Relaxed structures: Sc(0001) on YF3(010) (β-YF3 structure)

The metal film is strained to fit the substrate, and the learned potential PET-MAD placed it. DFT then relaxed the substrate's upper half and the film's two nearest planes, with the rest of the film rigid.

The strained film alone (48 Sc atoms), relaxed in r2SCAN+rVV10:
48
Lattice="0 6.3644 0 -17.3874 0 0 0 0 33.6711" pbc="T T F"
Sc -13.943 0.179 20.216
Sc -8.122 0.18 20.201
Sc -2.332 0.192 20.161
Sc -16.811 1.795 20.204
Sc -11.024 1.779 20.195
Sc -5.233 1.784 20.198
Sc -13.914 3.365 20.179
Sc -8.129 3.357 20.182
Sc -2.334 3.374 20.237
Sc -16.826 4.972 20.184
Sc -11.027 4.961 20.205
Sc -5.224 4.959 20.191
Sc -4.172 0.185 22.746
Sc -15.767 0.189 22.77
Sc -9.966 0.188 22.763
Sc -12.867 1.778 22.751
Sc -7.071 1.776 22.76
Sc -1.275 1.779 22.759
Sc -15.762 3.372 22.756
Sc -9.968 3.371 22.755
Sc -4.173 3.368 22.776
Sc -12.863 4.96 22.767
Sc -7.069 4.958 22.755
Sc -1.275 4.963 22.759
Sc -13.907 0.188 25.419
Sc -8.111 0.188 25.419
Sc -2.315 0.188 25.419
Sc -16.805 1.779 25.419
Sc -11.009 1.779 25.419
Sc -5.213 1.779 25.419
Sc -13.907 3.37 25.419
Sc -8.111 3.37 25.419
Sc -2.315 3.37 25.419
Sc -16.805 4.961 25.419
Sc -11.009 4.961 25.419
Sc -5.213 4.961 25.419
Sc -15.839 0.188 28.011
Sc -10.043 0.188 28.011
Sc -4.247 0.188 28.011
Sc -12.941 1.779 28.011
Sc -7.145 1.779 28.011
Sc -1.35 1.779 28.011
Sc -15.839 3.37 28.011
Sc -10.043 3.37 28.011
Sc -4.247 3.37 28.011
Sc -12.941 4.961 28.011
Sc -7.145 4.961 28.011
Sc -1.35 4.961 28.011

The substrate's slab alone (96 F and 32 Y atoms), relaxed in r2SCAN+rVV10:
128
Lattice="0 6.3644 0 -17.3874 0 0 0 0 33.6711" pbc="T T F"
F -13.648 1.011 5.5
F -9.301 1.011 5.5
F -4.954 1.011 5.5
F -0.607 1.011 5.5
F -14.611 4.194 5.5
F -10.264 4.194 5.5
F -5.917 4.194 5.5
F -1.57 4.194 5.5
F -15.669 0.136 6.714
F -11.323 0.136 6.714
F -6.976 0.136 6.714
F -2.629 0.136 6.714
F -16.935 3.318 6.714
F -12.589 3.318 6.714
F -8.242 3.318 6.714
F -3.895 3.318 6.714
Y -14.867 2.38 6.757
Y -10.521 2.38 6.757
Y -6.174 2.38 6.757
Y -1.827 2.38 6.757
Y -13.39 5.563 6.757
Y -9.044 5.563 6.757
Y -4.697 5.563 6.757
Y -0.35 5.563 6.757
F -13.6 1.054 8.074
F -9.253 1.054 8.074
F -4.906 1.054 8.074
F -0.559 1.054 8.074
F -14.658 4.236 8.074
F -10.311 4.236 8.074
F -5.964 4.236 8.074
F -1.617 4.236 8.074
F -15.743 2.139 8.891
F -11.397 2.139 8.891
F -7.05 2.139 8.891
F -2.703 2.139 8.891
F -16.86 5.321 8.892
F -12.514 5.321 8.892
F -8.167 5.321 8.892
F -3.82 5.321 8.892
Y -17.106 0.831 10.19
Y -12.759 0.831 10.19
Y -8.412 0.831 10.19
Y -4.065 0.831 10.19
F -13.418 3.042 10.198
F -9.072 3.042 10.198
F -4.725 3.042 10.198
F -0.378 3.042 10.198
Y -15.497 4.013 10.191
Y -11.15 4.013 10.191
Y -6.803 4.013 10.191
Y -2.457 4.013 10.191
F -14.838 6.225 10.197
F -10.491 6.225 10.197
F -6.144 6.225 10.197
F -1.797 6.225 10.197
F -15.728 2.126 11.468
F -11.381 2.126 11.468
F -7.034 2.126 11.468
F -2.687 2.126 11.468
F -16.874 5.308 11.468
F -12.527 5.308 11.468
F -8.18 5.308 11.468
F -3.833 5.308 11.468
F -13.554 1.056 12.332
F -9.207 1.056 12.332
F -4.861 1.056 12.332
F -0.514 1.056 12.332
F -14.7 4.239 12.332
F -10.353 4.239 12.332
F -6.007 4.239 12.332
F -1.66 4.239 12.332
F -15.592 0.137 13.6
F -11.245 0.137 13.6
F -6.898 0.137 13.6
F -2.551 0.137 13.6
Y -14.933 2.349 13.607
Y -10.586 2.349 13.607
Y -6.239 2.349 13.607
Y -1.892 2.349 13.607
F -17.011 3.32 13.6
F -12.664 3.32 13.6
F -8.317 3.32 13.6
F -3.971 3.32 13.6
Y -13.324 5.531 13.607
Y -8.977 5.531 13.607
Y -4.63 5.531 13.607
Y -0.283 5.531 13.607
F -13.57 1.04 14.906
F -9.223 1.04 14.906
F -4.876 1.04 14.906
F -0.53 1.04 14.906
F -14.687 4.222 14.906
F -10.34 4.222 14.906
F -5.994 4.222 14.906
F -1.647 4.222 14.906
F -15.773 2.123 15.72
F -11.426 2.123 15.72
F -7.08 2.123 15.72
F -2.733 2.123 15.72
F -16.831 5.306 15.72
F -12.485 5.306 15.72
F -8.138 5.306 15.72
F -3.791 5.306 15.72
Y -17.04 0.795 17.037
Y -12.694 0.795 17.037
Y -8.347 0.795 17.037
Y -4 0.795 17.037
Y -15.565 3.978 17.036
Y -11.218 3.978 17.036
Y -6.871 3.978 17.036
Y -2.524 3.978 17.036
F -13.496 3.04 17.08
F -9.149 3.04 17.08
F -4.803 3.04 17.08
F -0.456 3.04 17.08
F -14.762 6.222 17.08
F -10.415 6.222 17.08
F -6.068 6.222 17.08
F -1.721 6.222 17.08
F -15.821 2.165 18.293
F -11.474 2.165 18.293
F -7.128 2.165 18.293
F -2.781 2.165 18.293
F -16.784 5.347 18.293
F -12.437 5.347 18.293
F -8.09 5.347 18.293
F -3.743 5.347 18.293

The strained film alone (48 Sc atoms), relaxed in r2SCAN+rVV10:
48
Lattice="0 6.3644 0 -17.3874 0 0 0 0 33.6711" pbc="T T F"
Sc -16.122 1.561 20.49
Sc -10.327 1.561 20.49
Sc -4.531 1.561 20.49
Sc -13.225 3.152 20.49
Sc -7.429 3.152 20.49
Sc -1.633 3.152 20.49
Sc -16.122 4.743 20.49
Sc -10.327 4.743 20.49
Sc -4.531 4.743 20.49
Sc -13.225 6.335 20.49
Sc -7.429 6.335 20.49
Sc -1.633 6.335 20.49
Sc -12.195 1.567 23.05
Sc -6.399 1.567 23.05
Sc -0.603 1.567 23.05
Sc -15.092 3.158 23.05
Sc -9.297 3.158 23.05
Sc -3.501 3.158 23.05
Sc -12.195 4.749 23.05
Sc -6.399 4.749 23.05
Sc -0.603 4.749 23.05
Sc -15.092 6.34 23.05
Sc -9.297 6.34 23.05
Sc -3.501 6.34 23.05
Sc -16.088 1.573 25.684
Sc -10.292 1.573 25.684
Sc -4.497 1.573 25.684
Sc -13.19 3.164 25.684
Sc -7.395 3.164 25.684
Sc -1.599 3.164 25.684
Sc -16.088 4.756 25.684
Sc -10.292 4.756 25.684
Sc -4.497 4.756 25.684
Sc -13.19 6.347 25.684
Sc -7.395 6.347 25.684
Sc -1.599 6.347 25.684
Sc -12.224 1.573 28.276
Sc -6.429 1.573 28.276
Sc -0.633 1.573 28.276
Sc -15.122 3.164 28.276
Sc -9.327 3.164 28.276
Sc -3.531 3.164 28.276
Sc -12.224 4.756 28.276
Sc -6.429 4.756 28.276
Sc -0.633 4.756 28.276
Sc -15.122 6.347 28.276
Sc -9.327 6.347 28.276
Sc -3.531 6.347 28.276
